Relaxed structures from a DFT study of these cases:
- Ru (P63/mmc)
- pseudomorphic Ru on bare MgO(100)

They can include metastable forms and reference structures, such as a clean host or a free molecule. Learned potentials proposed many of the starting structures, and made any amorphous part.

Whole layers (Mg3O3Ru, net moment 2.8 μB), relaxed in r2SCAN+rVV10 with the first 2 atoms held:
7
Lattice="2.9664 0 0 0 2.9664 0 0 0 26.2" pbc="T T F"
O 0 0 2
Mg 1.483 1.483 2.04
Mg 0 0 4.12
O 1.483 1.483 4.122
O 0 0 6.236
Mg 1.483 1.483 6.212
Ru 1.483 1.483 9.66

Whole layers (Mg3O3Ru, net moment 2.8 μB), relaxed in r2SCAN+rVV10 with the first 2 atoms held:
7
Lattice="2.9664 0 0 0 2.9664 0 0 0 26.2" pbc="T T F"
O 0 0 2
Mg 1.483 1.483 2.04
Mg 0 0 4.117
O 1.483 1.483 4.124
O 0 0 6.227
Mg 1.483 1.483 6.228
Ru 1.483 0 8.746

Whole layers (Mg3O3Ru, net moment 1.2 μB), relaxed in PBEsol with the first 2 atoms held:
7
Lattice="2.9664 0 0 0 2.9664 0 0 0 26.2" pbc="T T F"
O 0 0 2
Mg 1.483 1.483 2.04
Mg 0 0 4.121
O 1.483 1.483 4.147
O 0 0 6.205
Mg 1.483 1.483 6.331
Ru 0 0 8.272

Whole layers (Mg3O3Ru, net moment 1.2 μB), relaxed in rev-vdW-DF2 with the first 2 atoms held:
7
Lattice="2.9664 0 0 0 2.9664 0 0 0 26.2" pbc="T T F"
O 0 0 2
Mg 1.483 1.483 2.04
Mg 0 0 4.14
O 1.483 1.483 4.163
O 0 0 6.241
Mg 1.483 1.483 6.359
Ru 0 0 8.353

Whole layers (Mg3O3Ru, net moment 2.6 μB), relaxed in r2SCAN+rVV10 with the first 2 atoms held:
7
Lattice="2.9664 0 0 0 2.9664 0 0 0 26.2" pbc="T T F"
O 0 0 2
Mg 1.483 1.483 2.04
Mg 0 0 4.112
O 1.483 1.483 4.129
O 0 0 6.197
Mg 1.483 1.483 6.263
Ru 0 0 8.505

Whole layers (Mg3O3Ru2, net moment 1.4 μB), relaxed in r2SCAN+rVV10 with the first 2 atoms held:
8
Lattice="2.9664 0 0 0 2.9664 0 0 0 26.2" pbc="T T F"
O 0 0 2
Mg 1.483 1.483 2.04
Mg 0 0 4.111
O 1.483 1.483 4.129
O 0 0 6.187
Mg 1.483 1.483 6.271
Ru 0 0 8.411
Ru 1.483 1.483 9.806

Whole layers (Mg3O3Ru2, net moment 1.6 μB), relaxed in r2SCAN+rVV10 with the first 2 atoms held:
8
Lattice="2.9664 0 0 0 2.9664 0 0 0 26.2" pbc="T T F"
O 0 0 2
Mg 1.483 1.483 2.04
Mg 0 0 4.117
O 1.483 1.483 4.124
O 0 0 6.228
Mg 1.483 1.483 6.227
Ru 1.483 0 8.881
Ru 0 1.483 10.199

Whole layers (Mg3O3Ru2, net moment 1.5 μB), relaxed in r2SCAN+rVV10 with the first 2 atoms held:
8
Lattice="2.9664 0 0 0 2.9664 0 0 0 26.2" pbc="T T F"
O 0 0 2
Mg 1.483 1.483 2.04
Mg 0 0 4.12
O 1.483 1.483 4.123
O 0 0 6.235
Mg 1.483 1.483 6.217
Ru 1.483 1.483 9.401
Ru 0 0 10.696

Whole layers (Mg3O3Ru2, net moment 0.8 μB), relaxed in PBEsol with the first 2 atoms held:
8
Lattice="2.9664 0 0 0 2.9664 0 0 0 26.2" pbc="T T F"
O 0 0 2
Mg 1.483 1.483 2.04
Mg 0 0 4.124
O 1.483 1.483 4.143
O 0 0 6.215
Mg 1.483 1.483 6.308
Ru 0 0 8.43
Ru 1.483 1.483 9.811

Whole layers (Mg3O3Ru2, net moment 0.8 μB), relaxed in rev-vdW-DF2 with the first 2 atoms held:
8
Lattice="2.9664 0 0 0 2.9664 0 0 0 26.2" pbc="T T F"
O 0 0 2
Mg 1.483 1.483 2.04
Mg 0 0 4.141
O 1.483 1.483 4.159
O 0 0 6.247
Mg 1.483 1.483 6.335
Ru 0 0 8.501
Ru 1.483 1.483 9.915

Whole layers (Mg3O3Ru3, net moment 2.1 μB), relaxed in r2SCAN+rVV10 with the first 2 atoms held:
9
Lattice="2.9664 0 0 0 2.9664 0 0 0 26.2" pbc="T T F"
O 0 0 2
Mg 1.483 1.483 2.04
Mg 0 0 4.109
O 1.483 1.483 4.13
O 0 0 6.178
Mg 1.483 1.483 6.281
Ru 0 0 8.326
Ru 1.483 1.483 9.873
Ru 0 0 11.363

Whole layers (Mg3O3Ru3, net moment 3.5 μB), relaxed in r2SCAN+rVV10 with the first 2 atoms held:
9
Lattice="2.9664 0 0 0 2.9664 0 0 0 26.2" pbc="T T F"
O 0 0 2
Mg 1.483 1.483 2.04
Mg 0 0 4.117
O 1.483 1.483 4.124
O 0 0 6.228
Mg 1.483 1.483 6.227
Ru 1.483 0 8.803
Ru 0 1.483 10.332
Ru 1.483 0 11.83

Whole layers (Mg3O3Ru3, net moment 3.6 μB), relaxed in r2SCAN+rVV10 with the first 2 atoms held:
9
Lattice="2.9664 0 0 0 2.9664 0 0 0 26.2" pbc="T T F"
O 0 0 2
Mg 1.483 1.483 2.04
Mg 0 0 4.12
O 1.483 1.483 4.123
O 0 0 6.235
Mg 1.483 1.483 6.215
Ru 1.483 1.483 9.442
Ru 0 0 10.936
Ru 1.483 1.483 12.444

Whole layers (Mg3O3Ru3, net moment 1.2 μB), relaxed in PBEsol with the first 2 atoms held:
9
Lattice="2.9664 0 0 0 2.9664 0 0 0 26.2" pbc="T T F"
O 0 0 2
Mg 1.483 1.483 2.04
Mg 0 0 4.123
O 1.483 1.483 4.145
O 0 0 6.206
Mg 1.483 1.483 6.319
Ru 0 0 8.333
Ru 1.483 1.483 9.873
Ru 0 0 11.341

Whole layers (Mg3O3Ru3, net moment 1.3 μB), relaxed in rev-vdW-DF2 with the first 2 atoms held:
9
Lattice="2.9664 0 0 0 2.9664 0 0 0 26.2" pbc="T T F"
O 0 0 2
Mg 1.483 1.483 2.04
Mg 0 0 4.14
O 1.483 1.483 4.161
O 0 0 6.239
Mg 1.483 1.483 6.348
Ru 0 0 8.402
Ru 1.483 1.483 9.985
Ru 0 0 11.521
